Relaxed crystal structures

CeMn3Rh3As4 (P-6m2), relaxed in r2SCAN:
{"group": "P-6m2", "cell": {"a": 7.342, "c": 3.86}, "sites": [["Ce", "1a", 0, 0, 0], ["Mn", "3j", 0.5392, 0.4608, 0], ["Rh", "3k", 0.2039, 0.7961, 0.5], ["As", "1c", "1/3", "2/3", 0], ["As", "3k", 0.8167, 0.1833, 0.5]]}

CeMn2Si2 (I4/mmm), relaxed in r2SCAN:
{"group": "I4/mmm", "cell": {"a": 4.081, "c": 10.662}, "sites": [["Ce", "2a", 0, 0, 0], ["Mn", "4d", 0, 0.5, 0.25], ["Si", "4e", 0, 0, 0.3831]]}

CeMn2Si2 (I4/mmm), relaxed in PBE:
{"group": "I4/mmm", "cell": {"a": 3.94, "c": 10.389}, "sites": [["Ce", "2a", 0, 0, 0], ["Mn", "4d", 0, 0.5, 0.25], ["Si", "4e", 0, 0, 0.3779]]}

Ce2Mn2Co15 (R-3m), relaxed in r2SCAN:
{"group": "R-3m", "cell": {"a": 8.356, "c": 12.231}, "sites": [["Ce", "6c", 0, 0, 0.3518], ["Mn", "6c", 0, 0, 0.1052], ["Co", "9d", 0.5, 0, 0.5], ["Co", "18f", 0.2832, 0, 0], ["Co", "18h", 0.4982, 0.5018, 0.1477]]}

Ce2Mn9Al8 (R-3m), relaxed in r2SCAN:
{"group": "R-3m", "cell": {"a": 9.117, "c": 13.146}, "sites": [["Ce", "6c", 0, 0, 0.3598], ["Al", "6c", 0, 0, 0.1071], ["Mn", "9d", 0.5, 0, 0.5], ["Al", "18f", 0.2962, 0, 0], ["Mn", "18h", 0.5043, 0.4957, 0.1514]]}

CeMnRu2Si2 (Cmmm), relaxed in r2SCAN:
{"group": "Cmmm", "cell": {"a": 5.635, "b": 9.358, "c": 3.702}, "sites": [["Ce", "2a", 0, 0, 0], ["Mn", "2c", 0.5, 0, 0.5], ["Ru", "4f", 0.25, 0.25, 0.5], ["Si", "4i", 0, 0.3276, 0]]}

Ce2Mn2Fe15 (R-3m), relaxed in r2SCAN:
{"group": "R-3m", "cell": {"a": 8.627, "c": 12.541}, "sites": [["Ce", "6c", 0, 0, 0.3448], ["Mn", "6c", 0, 0, 0.1015], ["Fe", "9d", 0.5, 0, 0.5], ["Fe", "18f", 0.2967, 0, 0], ["Fe", "18h", 0.4994, 0.5006, 0.1592]]}

Ce2Mn2Fe15 (R-3m), relaxed in PBE:
{"group": "R-3m", "cell": {"a": 8.314, "c": 12.612}, "sites": [["Ce", "6c", 0, 0, 0.3444], ["Mn", "6c", 0, 0, 0.0886], ["Fe", "9d", 0.5, 0, 0.5], ["Fe", "18f", 0.3038, 0, 0], ["Fe", "18h", 0.5016, 0.4984, 0.1601]]}

Ce2Mn2Zn15 (R-3m), relaxed in r2SCAN:
{"group": "R-3m", "cell": {"a": 8.981, "c": 13.195}, "sites": [["Ce", "6c", 0, 0, 0.3383], ["Mn", "6c", 0, 0, 0.1019], ["Zn", "9d", 0.5, 0, 0.5], ["Zn", "18f", 0.2831, 0, 0], ["Zn", "18h", 0.498, 0.502, 0.1507]]}

Ce2Mn9Fe8 (R-3m), relaxed in r2SCAN:
{"group": "R-3m", "cell": {"a": 8.853, "c": 12.593}, "sites": [["Ce", "6c", 0, 0, 0.3549], ["Fe", "6c", 0, 0, 0.0923], ["Mn", "9d", 0.5, 0, 0.5], ["Fe", "18f", 0.273, 0, 0], ["Mn", "18h", 0.5084, 0.4916, 0.1449]]}

Ce2Mn2Cu15 (R-3m), relaxed in PBE:
{"group": "R-3m", "cell": {"a": 8.629, "c": 12.665}, "sites": [["Ce", "6c", 0, 0, 0.343], ["Mn", "6c", 0, 0, 0.0938], ["Cu", "9d", 0.5, 0, 0.5], ["Cu", "18f", 0.2934, 0, 0], ["Cu", "18h", 0.5008, 0.4992, 0.1539]]}

Ce2Mn2Cu9Zn6 (R-3m), relaxed in PBE:
{"group": "R-3m", "cell": {"a": 8.79, "c": 12.817}, "sites": [["Ce", "6c", 0, 0, 0.3403], ["Mn", "6c", 0, 0, 0.092], ["Cu", "9d", 0.5, 0, 0.5], ["Cu", "18f", 0.2901, 0, 0], ["Zn", "18h", 0.5021, 0.4979, 0.1523]]}

Ce2Mn2Cu6Zn9 (R-3m), relaxed in PBE:
{"group": "R-3m", "cell": {"a": 8.907, "c": 12.793}, "sites": [["Ce", "6c", 0, 0, 0.3404], ["Mn", "6c", 0, 0, 0.0918], ["Zn", "9d", 0.5, 0, 0.5], ["Cu", "18f", 0.2888, 0, 0], ["Zn", "18h", 0.4998, 0.5002, 0.1517]]}

Ce2Mn2Cu6Zn9 (R-3m), relaxed in r2SCAN:
{"group": "R-3m", "cell": {"a": 8.845, "c": 12.834}, "sites": [["Ce", "6c", 0, 0, 0.3422], ["Mn", "6c", 0, 0, 0.0949], ["Zn", "9d", 0.5, 0, 0.5], ["Cu", "18f", 0.288, 0, 0], ["Zn", "18h", 0.4999, 0.5001, 0.1534]]}
